Relaxed point defects in Nb2B3 (Cmcm)

Each is one defect in a periodic cell, named by the atoms that it adds and removes. Nearby atoms may have rearranged, and its site needn't be the most stable one. Unless it was free, the lattice is the bulk crystal's, which may come from another functional.

S in place of one Nb atom (B54Nb35S), relaxed in r2SCAN:
90
Lattice="0 0 9.3836 4.9624 -9.7438 0 19.8497 -19.4876 0" pbc="T T T"
B 23.163 -26.001 0.782
S 19.85 -24.254 0.782
B 18.218 -21.781 0.782
B 18.197 -19.945 0.782
Nb 16.545 -18.156 0.782
B 14.887 -16.441 0.782
Nb 11.529 -13.661 0.782
B 9.925 -11.974 0.782
B 6.615 -10.202 0.782
B 9.925 -10.179 0.782
Nb 4.962 -8.401 0.782
Nb 8.267 -8.413 0.782
B 6.611 -6.513 0.782
Nb 3.358 -3.917 0.782
B 1.632 -2.294 0.782
B 23.155 -26.968 2.345
Nb 21.501 -25.265 2.337
B 18.166 -22.654 2.348
Nb 19.85 -20.851 2.331
B 18.194 -19.038 2.343
Nb 13.236 -15.522 2.337
B 6.618 -9.295 2.343
B 6.62 -7.48 2.345
Nb 4.962 -5.788 2.348
B 1.684 -3.167 2.348
Nb 16.533 -20.812 2.351
B 14.887 -19.035 2.353
B 14.887 -17.252 2.365
B 9.925 -12.938 2.36
Nb 8.279 -11.068 2.351
B 23.166 -26.004 3.915
Nb 19.85 -23.416 3.931
B 18.193 -21.726 3.91
B 18.191 -19.926 3.909
Nb 16.544 -18.124 3.912
B 14.887 -16.248 3.916
Nb 11.579 -13.685 3.909
B 9.925 -11.982 3.917
B 6.621 -10.182 3.909
B 9.925 -10.171 3.912
Nb 4.962 -8.404 3.9
Nb 8.268 -8.381 3.912
B 6.608 -6.517 3.915
Nb 3.309 -3.941 3.909
B 1.657 -2.238 3.91
B 23.163 -26.969 5.474
Nb 21.508 -25.268 5.474
B 18.188 -22.688 5.474
Nb 16.534 -20.812 5.474
Nb 19.85 -20.82 5.474
B 14.887 -19.022 5.474
B 18.199 -19.03 5.474
B 14.887 -17.216 5.474
Nb 13.229 -15.524 5.474
B 9.925 -12.955 5.474
Nb 8.278 -11.069 5.474
B 6.613 -9.287 5.474
B 6.612 -7.482 5.474
Nb 4.962 -5.782 5.474
B 1.661 -3.201 5.474
B 23.166 -26.004 7.033
Nb 19.85 -23.416 7.016
B 18.193 -21.726 7.037
B 18.191 -19.926 7.038
Nb 16.544 -18.124 7.036
B 14.887 -16.248 7.031
Nb 11.579 -13.685 7.038
B 9.925 -11.982 7.031
B 6.621 -10.182 7.038
B 9.925 -10.171 7.036
Nb 4.962 -8.404 7.048
Nb 8.268 -8.381 7.036
B 6.608 -6.517 7.033
Nb 3.309 -3.941 7.038
B 1.657 -2.238 7.037
B 23.155 -26.968 8.602
Nb 21.501 -25.265 8.611
B 18.166 -22.654 8.6
Nb 19.85 -20.851 8.616
Nb 16.533 -20.812 8.597
B 14.887 -19.035 8.594
B 18.194 -19.038 8.604
B 14.887 -17.252 8.582
Nb 13.236 -15.522 8.611
B 9.925 -12.938 8.588
Nb 8.279 -11.068 8.597
B 6.618 -9.295 8.604
B 6.62 -7.48 8.602
Nb 4.962 -5.788 8.599
B 1.684 -3.167 8.6

S in place of one B atom (B53Nb36S), relaxed in r2SCAN:
90
Lattice="0 0 9.3836 4.9624 -9.7438 0 19.8497 -19.4876 0" pbc="T T T"
Nb 19.853 -23.337 0.783
B 18.184 -21.72 0.783
B 18.186 -19.919 0.783
Nb 16.551 -18.161 0.783
S 14.89 -16.007 0.783
Nb 11.573 -13.684 0.783
B 9.928 -11.997 0.783
B 6.632 -10.175 0.783
B 9.928 -10.196 0.783
Nb 4.965 -8.397 0.783
Nb 8.267 -8.417 0.783
B 3.329 -6.523 0.783
B 6.601 -6.523 0.783
Nb 3.32 -3.94 0.783
B 1.672 -2.233 0.783
B 23.168 -26.982 2.35
B 18.193 -22.698 2.349
B 9.928 -12.962 2.349
B 6.612 -7.494 2.35
Nb 4.965 -5.799 2.348
B 1.662 -3.21 2.349
Nb 21.545 -25.282 2.386
Nb 16.539 -20.833 2.35
Nb 19.852 -20.816 2.35
B 14.89 -19.057 2.354
B 18.201 -19.039 2.352
Nb 13.198 -15.538 2.386
Nb 8.279 -11.089 2.35
B 6.616 -9.295 2.352
B 14.89 -17.305 2.463
Nb 19.852 -23.43 3.915
B 18.198 -21.739 3.911
B 18.199 -19.937 3.913
Nb 16.553 -18.149 3.918
B 14.89 -16.271 3.932
Nb 11.579 -13.691 3.913
B 9.928 -11.999 3.913
B 6.619 -10.194 3.913
B 9.928 -10.199 3.918
Nb 4.965 -8.405 3.914
Nb 8.265 -8.405 3.918
B 3.33 -6.535 3.924
B 6.601 -6.535 3.924
Nb 3.313 -3.947 3.913
B 1.657 -2.252 3.911
B 23.168 -26.985 5.475
Nb 21.512 -25.287 5.475
B 18.199 -22.706 5.475
Nb 16.547 -20.84 5.475
Nb 19.852 -20.837 5.475
B 14.89 -19.046 5.475
B 18.204 -19.049 5.475
B 14.89 -17.241 5.475
Nb 13.231 -15.543 5.475
B 9.928 -12.965 5.475
Nb 8.271 -11.096 5.475
B 6.614 -9.305 5.475
B 6.612 -7.497 5.475
Nb 4.965 -5.793 5.475
B 1.656 -3.218 5.475
Nb 19.852 -23.43 7.035
B 18.198 -21.739 7.039
B 18.198 -19.937 7.037
Nb 16.553 -18.149 7.032
B 14.89 -16.271 7.017
Nb 11.579 -13.691 7.036
B 9.928 -11.999 7.036
B 6.619 -10.194 7.037
B 9.928 -10.199 7.031
Nb 4.965 -8.405 7.035
Nb 8.265 -8.405 7.032
B 3.33 -6.535 7.025
B 6.601 -6.535 7.025
Nb 3.313 -3.947 7.036
B 1.657 -2.252 7.039
B 14.89 -17.305 8.486
B 23.168 -26.982 8.6
Nb 21.545 -25.281 8.564
B 18.193 -22.698 8.6
Nb 16.539 -20.833 8.599
Nb 19.852 -20.815 8.599
B 14.89 -19.057 8.595
B 18.201 -19.039 8.597
Nb 13.198 -15.538 8.564
B 9.928 -12.962 8.6
Nb 8.279 -11.089 8.599
B 6.616 -9.295 8.597
B 6.612 -7.494 8.6
Nb 4.965 -5.799 8.601
B 1.662 -3.21 8.6
